Relaxed structures from a DFT study of interstitial H near the interface of ZrO2/SiO2 on Si(001)

They can include metastable forms and reference structures, such as a clean host or a free molecule. Learned potentials proposed many of the starting structures, and made any amorphous part.

A periodic cell (H5O130Si122Zr33, net moment 1 μB), relaxed in HSE06:
290
Lattice="10.8885 0 0 0 10.8885 0 1.0815 -0.3679 38.1182" pbc="T T T"
O 2.864 2.712 0.179
O 8.328 8.102 0.24
Si 4.04 3.836 0.307
Si 9.469 9.257 0.294
Si 1.603 1.715 0.438
Si 2.011 7.042 0.394
Si 7.207 6.964 0.523
Si 4.11 9.378 0.455
Si 7.514 1.787 0.596
Si 9.182 3.563 0.646
Si 2.832 0.042 1.647
Si 0.25 8.136 1.569
Si 8.487 0.007 1.74
Si 5.678 2.768 1.681
Si 3.033 5.449 1.735
Si 8.31 5.375 1.827
Si 5.639 8.183 1.774
Si 0.109 2.747 1.876
Si 4.277 1.368 3.006
Si 9.791 6.784 3.023
Si 1.534 9.52 3.027
Si 1.567 4.146 3.09
Si 7.04 9.562 3.075
Si 9.789 1.281 3.217
Si 6.929 4.092 3.185
Si 4.345 6.788 3.151
Si 5.635 0.017 4.41
Si 2.933 2.73 4.401
Si 2.918 8.177 4.41
Si 8.41 8.156 4.394
Si 8.355 2.695 4.461
Si 0.22 5.477 4.462
Si 0.26 10.824 4.519
Si 5.647 5.455 4.561
Si 1.611 1.362 5.812
Si 6.986 1.354 5.806
Si 4.254 4.071 5.83
Si 9.738 4.08 5.797
Si 1.573 6.834 5.806
Si 7.063 6.826 5.829
Si 4.29 9.531 5.787
Si 9.739 9.487 5.822
Si 8.367 -0.011 7.138
Si 2.957 0.007 7.184
Si 0.219 2.718 7.154
Si 5.641 2.719 7.164
Si 8.398 5.439 7.187
Si 2.914 5.463 7.16
Si 0.211 8.148 7.188
Si 5.667 8.181 7.161
Si 9.722 1.352 8.501
Si 1.565 4.104 8.515
Si 7.004 4.073 8.523
Si 4.298 6.801 8.517
Si 1.576 9.519 8.524
Si 7.033 9.539 8.527
Si 4.318 1.369 8.551
Si 9.749 6.797 8.563
Si 5.701 0.015 9.894
Si 11.062 -0.03 9.854
Si 8.354 2.699 9.877
Si 2.956 2.775 9.863
Si 5.652 5.437 9.884
Si 11.104 5.431 9.91
Si 2.957 8.172 9.884
Si 8.372 8.171 9.901
Si 1.563 1.371 11.103
Si 9.689 4.076 11.224
Si 1.591 6.808 11.243
Si 6.992 6.81 11.243
Si 4.361 9.528 11.226
Si 7.035 1.35 11.313
Si 4.319 4.097 11.297
Si 9.712 9.529 11.292
Si 2.976 0.082 12.428
Si 11.059 2.645 12.466
Si 2.97 5.505 12.636
Si 8.344 5.461 12.596
Si 11.114 8.161 12.599
Si 8.338 -0.047 12.726
Si 5.683 2.724 12.678
Si 5.686 8.171 12.658
Si 1.531 4.03 13.741
Si 1.678 9.592 13.76
Si 4.289 1.311 13.957
Si 9.783 1.319 13.972
Si 7.014 4.124 14.044
Si 9.733 6.812 13.959
Si 4.263 6.91 14.08
Si 7.009 9.469 14.179
Si 2.631 2.509 15.099
Si 10.931 5.172 15.094
Si 0.571 0.166 15.175
Si 8.71 2.971 15.221
Si 3.289 8.767 15.243
Si 5.101 10.392 15.254
Si 5.861 5.76 15.352
Si 8.248 7.844 15.5
O 1.602 1.351 15.612
O 9.83 4.083 15.695
O 7.07 6.761 15.798
H 0.822 5.795 16.185
O 3.02 3.322 16.451
O 8.11 2.238 16.552
O 11.224 10.206 16.561
H 5.378 -0.072 16.656
O 2.519 8.647 16.72
O 5.137 5.395 16.765
O 8.915 8.108 16.988
H 10.489 1.543 17.385
Si 1.308 9.357 17.558
Si 2.557 3.401 17.998
O 6.426 3.531 18.006
O 10.032 5.946 18.041
Si 7.833 2.739 18.065
O 1.04 4.004 18.122
Si 5.288 4.659 18.186
Si 9.794 7.535 18.238
O 11.24 8.258 18.258
O 9.183 3.528 18.53
O 2.634 1.929 18.632
O 3.788 4.241 18.666
Si 10.477 4.524 18.691
O 1.973 10.28 18.709
O 7.494 1.509 19.029
O 5.911 5.587 19.36
Si 2.051 0.764 19.568
O 9.03 7.784 19.675
O 11.436 1.237 19.968
O 6.636 10.115 20.052
Si 7.524 0.571 20.33
O 10.691 4.746 20.267
O 9.107 0.253 20.552
O 2.929 0.592 20.91
Si 6.359 5.213 20.875
Si 10.38 1.026 21.147
O 7.805 4.568 21.154
Si 9.194 8.012 21.279
Zr 5.966 8.827 21.372
O 5.271 4.176 21.516
O 6.343 6.678 21.584
O 7.051 1.241 21.714
O 10.366 8.962 21.675
O 3.245 5.777 21.77
Zr 9.704 4.476 21.89
O 10.024 2.418 21.961
O 4.128 8.25 21.978
O 9.311 6.604 22.128
O 7.844 8.589 22.08
O 2.847 3.168 22.241
Si 3.886 4.385 22.285
O 1.539 7.695 22.266
O 11.042 0.291 22.433
Si 3.009 7.199 22.483
O 5.375 10.295 22.667
Zr 3.131 1.046 22.827
O 11.271 4.808 23.236
Zr 0.683 9.239 23.222
Zr 7.57 6.651 23.407
O 2.579 9.977 23.374
Zr 6.572 0.878 23.614
O 4.868 1.948 23.677
O 1.598 1.83 23.821
O 3.85 4.606 23.938
O 6.46 5.038 23.944
O 8.845 4.893 24.022
Zr 10.427 1.557 24.059
O 8.406 2.016 24.099
O 3.339 7.221 24.148
O 5.876 7.632 24.148
Zr 4.43 9.221 24.239
Zr 1.844 3.843 24.255
Zr 10.415 6.041 24.83
O 11.453 7.849 24.787
O 8.714 7.459 24.875
O 10.635 10.638 24.857
O 6.229 10.177 24.989
Zr 7.503 3.639 25.146
Zr 5.026 5.947 25.106
O 3.71 0.323 25.201
O 10.998 3.084 25.361
O 6.569 1.703 25.626
O 1.37 5.495 25.556
Zr 4.529 2.205 25.827
O 2.707 3.033 25.996
O 5.583 4.028 26.06
Zr 2.133 7.324 26.142
O 3.703 8.772 26.144
O 6.695 6.285 26.457
O 3.746 6.038 26.641
O 8.6 9.779 26.635
O 9.777 6.016 26.708
Zr 6.806 -0.222 26.869
Zr 8.299 7.596 26.887
Zr 10.519 10.434 26.922
O 1.473 0.795 27.009
O 7.986 3.762 27.044
O 1.282 9.14 27.016
Zr 3.028 10.474 27.043
O 9.934 1.474 27.173
Zr 0.938 2.738 27.265
O 4.712 0.905 27.469
O 6.491 8.848 27.701
Zr 6.501 4.925 28.024
O 9.978 7.955 28.138
O 1.89 6.878 28.194
O 7.263 1.152 28.307
O 10.391 3.939 28.332
Zr 8.89 2.502 28.547
O 2.252 3.77 28.456
O 4.915 3.682 28.605
Zr 3.359 5.479 28.642
O 8.029 6.194 28.677
Zr 9.961 5.889 28.882
O 5.205 6.406 28.988
O 2.798 9.691 29.025
O 10.623 10.347 29.022
Zr 0.833 8.53 29.132
Zr 5.605 1.889 29.354
O 0.888 1.891 29.535
Zr 5.783 8.34 29.547
O 7.301 3.469 29.565
O 5.409 10.504 29.812
O 3.728 1.519 30.04
O 11.045 6.97 30.264
O 9.239 1.861 30.436
Zr 2.343 2.973 30.363
O 2.87 5.113 30.523
O 7.388 8.233 30.555
Zr 3.612 10.37 30.682
Zr 10.885 0.494 30.755
O 9.556 4.637 30.94
O 0.924 9.375 31.047
O 4.444 8.498 31.076
O 5.853 2.498 31.422
Zr 7.923 3.253 31.574
O 1.95 0.877 31.779
O 1.071 3.694 31.859
Si 7.716 8.429 32.123
O 3.53 3.408 32.226
Si 10.592 4.505 32.16
O 7.083 4.942 32.275
Zr 11.168 7.899 32.33
O 2.429 7.225 32.438
O 9.18 7.881 32.381
O 9.881 0.096 32.459
O 7.462 9.972 32.506
Zr 2.53 5.196 32.644
Si 4.836 2.607 32.692
O 7.833 1.725 32.817
O 11.243 5.837 32.783
O 6.532 7.602 32.95
O 3.202 9.856 32.878
Si 8.415 0.259 33.114
O 4.251 1.134 33.064
Si 2.742 0.493 33.166
O 4.756 5.965 33.163
Zr 4.078 7.977 33.16
O 9.804 3.61 33.293
Si 6.4 5.956 33.295
O 5.434 3.305 34.04
O 11.189 8.718 34.136
O 1.926 0.795 34.492
O 2.435 5.23 34.602
O 8.273 0.079 34.736
O 7.208 5.846 34.706
Si 10.007 3.444 34.944
O 3.421 7.633 35.011
O 11.527 2.886 35.302
O 3.497 2.525 35.534
O 8.816 2.507 35.459
O 9.644 4.909 35.511
O 9.268 7.461 35.453
Si 1.968 1.943 35.644
Si 5.121 2.785 35.568
Si 2.449 6.471 35.637
Si 10.757 8.14 35.572
O 6.219 1.572 35.709
Si 8.495 6.058 35.684
Si 7.83 1.249 35.757
O 11.835 6.995 35.934
O 5.442 3.78 36.823
O 10.805 9.214 36.818
O 1.888 1.239 37.102
O 2.879 5.899 37.097
O 7.866 5.999 37.179
O 8.164 0.79 37.259
H 10.739 3.614 37.433
H 5.841 9.584 37.364
O 4.108 7.881 38.097

A periodic cell (H5O130Si122Zr33, charge -1), relaxed in HSE06:
290
Lattice="10.8885 0 0 0 10.8885 0 1.0815 -0.3679 38.1182" pbc="T T T"
O 2.872 2.705 0.204
Si 4.051 3.827 0.31
O 8.332 8.098 0.256
Si 9.48 9.246 0.285
Si 1.611 1.704 0.446
Si 2.021 7.033 0.382
Si 7.213 6.956 0.523
Si 4.12 9.374 0.467
Si 7.523 1.776 0.592
Si 9.19 3.555 0.654
Si 0.26 8.126 1.568
Si 2.84 0.035 1.662
Si 8.498 -0.002 1.74
Si 5.688 2.759 1.687
Si 3.039 5.444 1.736
Si 8.315 5.368 1.834
Si 5.648 8.174 1.784
Si 0.117 2.737 1.885
Si 4.286 1.363 3.018
Si 9.798 6.778 3.029
Si 1.539 9.51 3.035
Si 1.574 4.141 3.098
Si 7.05 9.557 3.082
Si 9.793 1.273 3.226
Si 6.935 4.085 3.194
Si 4.349 6.781 3.159
Si 5.644 0.01 4.422
Si 2.94 2.726 4.413
Si 2.923 8.17 4.422
Si 8.418 8.15 4.405
Si 8.361 2.689 4.474
Si 0.226 5.471 4.473
Si 0.266 10.817 4.53
Si 5.652 5.448 4.57
Si 6.993 1.349 5.823
Si 1.616 1.357 5.825
Si 4.26 4.067 5.845
Si 9.744 4.075 5.812
Si 1.578 6.829 5.821
Si 7.067 6.82 5.84
Si 4.296 9.526 5.801
Si 9.745 9.482 5.838
Si 2.962 0.004 7.199
Si 8.373 -0.017 7.157
Si 0.224 2.712 7.173
Si 5.647 2.716 7.182
Si 8.401 5.435 7.203
Si 2.919 5.459 7.178
Si 0.217 8.144 7.206
Si 5.673 8.176 7.178
Si 9.727 1.347 8.524
Si 1.569 4.103 8.535
Si 7.007 4.07 8.546
Si 4.304 6.798 8.539
Si 1.581 9.516 8.545
Si 7.037 9.534 8.548
Si 4.321 1.367 8.569
Si 9.752 6.794 8.581
Si 5.705 0.016 9.914
Si 11.067 -0.036 9.881
Si 8.36 2.697 9.902
Si 2.959 2.773 9.884
Si 5.653 5.433 9.913
Si 11.106 5.431 9.932
Si 2.963 8.172 9.908
Si 8.376 8.163 9.925
Si 1.566 1.373 11.128
Si 7.036 1.351 11.338
Si 4.316 4.094 11.328
Si 9.695 4.075 11.252
Si 1.594 6.81 11.268
Si 6.997 6.803 11.273
Si 4.367 9.531 11.251
Si 9.715 9.52 11.32
Si 2.982 0.088 12.454
Si 11.068 2.648 12.498
Si 8.347 5.451 12.633
Si 11.12 8.155 12.636
Si 8.342 -0.046 12.747
Si 5.683 2.723 12.711
Si 2.961 5.503 12.668
Si 5.695 8.175 12.682
Si 1.524 4.033 13.792
Si 1.677 9.609 13.786
Si 4.287 1.313 13.995
Si 9.782 1.324 13.993
Si 9.748 6.789 13.997
Si 7.013 4.116 14.087
Si 4.26 6.918 14.095
Si 7.022 9.471 14.206
Si 0.574 0.193 15.208
Si 2.644 2.53 15.155
Si 10.904 5.133 15.172
Si 8.687 2.932 15.281
Si 3.284 8.773 15.261
Si 5.107 10.388 15.279
Si 5.863 5.78 15.368
Si 8.277 7.847 15.526
O 1.586 1.392 15.652
O 9.805 4.038 15.758
O 7.081 6.778 15.776
H 0.814 5.768 16.235
O 3.053 3.349 16.493
O 8.07 2.12 16.557
O 11.217 10.252 16.595
H 5.382 -0.082 16.682
O 2.494 8.652 16.718
O 5.163 5.472 16.799
O 8.939 8.079 17.012
O 5.865 3.122 17.61
Si 1.311 9.392 17.581
Si 7.365 2.587 17.954
Si 2.622 3.446 18.056
Si 5.252 4.532 18.104
O 10.117 5.944 18.085
O 1.204 4.177 18.209
Si 9.826 7.524 18.277
O 11.241 8.312 18.291
H 8.131 3.687 18.498
O 2.688 1.968 18.667
O 3.779 4.356 18.732
O 2.037 10.316 18.684
O 7.176 1.365 18.969
Si 10.879 4.849 19.052
O 6.207 5.178 19.239
Si 2.099 0.782 19.581
O 9.887 3.748 19.681
O 9.042 7.737 19.701
O 0.594 1.228 19.959
O 6.686 10.005 20.112
Si 7.474 0.535 20.315
O 9.092 0.406 20.435
O 11.268 5.579 20.436
Si 6.398 5.142 20.843
O 2.978 0.582 20.911
Si 10.379 1.102 21.105
Si 9.262 7.974 21.298
O 7.843 4.766 21.438
O 6.212 6.655 21.401
Zr 5.972 8.756 21.431
O 5.281 4.137 21.479
Zr 9.937 4.545 21.571
O 10.365 9.021 21.624
O 7.028 1.203 21.708
O 3.275 5.779 21.761
O 10.103 2.466 21.995
O 4.084 8.275 21.984
O 7.866 8.443 22.081
O 2.869 3.157 22.216
O 9.478 6.609 22.203
Si 3.904 4.377 22.265
O 1.521 7.702 22.285
O 10.99 0.308 22.395
Si 2.988 7.192 22.472
O 5.343 10.299 22.675
Zr 3.172 1.033 22.834
O 11.306 4.751 23.193
Zr 0.67 9.272 23.201
Zr 7.6 6.48 23.251
O 2.567 9.986 23.381
Zr 6.568 0.848 23.621
O 4.891 1.96 23.688
O 1.626 1.811 23.802
O 3.863 4.594 23.919
O 6.442 4.967 23.927
Zr 10.428 1.593 24
O 5.876 7.573 24.004
O 8.395 1.96 24.088
O 8.856 4.835 24.072
O 3.326 7.207 24.14
Zr 1.863 3.827 24.229
Zr 4.427 9.188 24.213
Zr 10.417 6.034 24.709
O 10.65 -0.231 24.828
O 8.652 7.377 24.785
O 11.428 7.874 24.768
O 6.238 10.124 24.976
Zr 7.535 3.614 25.105
Zr 5.043 5.948 25.071
O 3.737 0.316 25.195
O 11.02 3.063 25.352
O 1.362 5.497 25.496
O 6.574 1.659 25.638
Zr 4.546 2.209 25.834
O 2.72 3.024 25.995
O 5.603 4.021 26.064
Zr 2.115 7.309 26.099
O 3.707 8.75 26.123
O 6.666 6.301 26.439
O 3.741 6.02 26.609
O 9.8 6.035 26.637
O 8.613 9.749 26.584
Zr 6.831 -0.234 26.84
Zr 8.315 7.558 26.785
Zr 10.531 10.419 26.871
O 1.486 0.78 27.003
O 7.99 3.747 27.028
O 1.296 9.134 26.995
Zr 3.046 10.46 27.015
O 9.942 1.455 27.17
Zr 0.947 2.721 27.234
O 4.71 0.901 27.477
O 6.481 8.858 27.691
Zr 6.5 4.907 27.983
O 9.995 7.956 28.088
O 1.867 6.851 28.164
O 7.271 1.132 28.304
O 10.397 3.933 28.304
O 2.251 3.766 28.444
Zr 8.892 2.498 28.518
O 4.915 3.666 28.594
Zr 3.357 5.475 28.604
O 8.051 6.17 28.622
Zr 9.984 5.901 28.796
O 5.204 6.399 28.969
O 2.816 9.664 29.006
O 10.633 10.339 29.001
Zr 0.835 8.527 29.099
Zr 5.609 1.868 29.336
O 0.898 1.885 29.538
Zr 5.791 8.328 29.518
O 7.297 3.453 29.553
O 5.41 10.497 29.82
O 3.73 1.507 30.044
O 11.03 6.974 30.24
Zr 2.357 2.97 30.344
O 9.24 1.844 30.417
O 2.877 5.114 30.507
O 7.391 8.22 30.543
Zr 10.887 0.486 30.726
Zr 3.608 10.354 30.664
O 9.557 4.6 30.954
O 0.943 9.367 31.027
O 4.455 8.485 31.072
O 5.862 2.478 31.422
Zr 7.929 3.241 31.542
O 1.955 0.863 31.782
O 1.09 3.686 31.854
Si 7.721 8.425 32.107
O 3.547 3.41 32.217
Si 10.605 4.486 32.158
O 7.095 4.927 32.278
Zr 11.171 7.888 32.29
O 9.893 0.081 32.448
O 2.436 7.222 32.426
O 9.186 7.881 32.376
O 7.469 9.968 32.5
Zr 2.539 5.192 32.615
Si 4.845 2.601 32.686
O 7.857 1.726 32.818
O 11.253 5.83 32.764
O 6.546 7.595 32.946
O 3.22 9.85 32.882
Si 8.43 0.254 33.099
O 4.253 1.14 33.088
Zr 4.091 7.971 33.132
Si 2.75 0.485 33.161
O 4.77 5.959 33.157
O 9.847 3.597 33.317
Si 6.413 5.949 33.286
O 5.441 3.3 34.042
O 11.201 8.695 34.121
O 1.939 0.785 34.497
O 2.446 5.223 34.588
O 8.29 0.073 34.728
O 7.22 5.839 34.706
Si 10.031 3.436 34.956
O 3.437 7.629 35.004
O 11.547 2.877 35.337
O 8.841 2.496 35.48
O 9.655 4.897 35.534
O 9.283 7.448 35.461
O 3.514 2.51 35.559
Si 5.136 2.775 35.563
Si 2.468 6.465 35.616
Si 10.775 8.124 35.555
Si 7.85 1.239 35.75
O 6.239 1.568 35.713
Si 1.985 1.928 35.65
Si 8.505 6.047 35.682
O 11.855 6.987 35.939
O 5.454 3.764 36.83
O 10.815 9.198 36.813
O 1.905 1.219 37.112
O 2.901 5.896 37.085
O 7.871 5.997 37.182
O 8.174 0.776 37.26
H 10.757 3.616 37.448
H 5.856 9.583 37.382
O 4.118 7.88 38.11
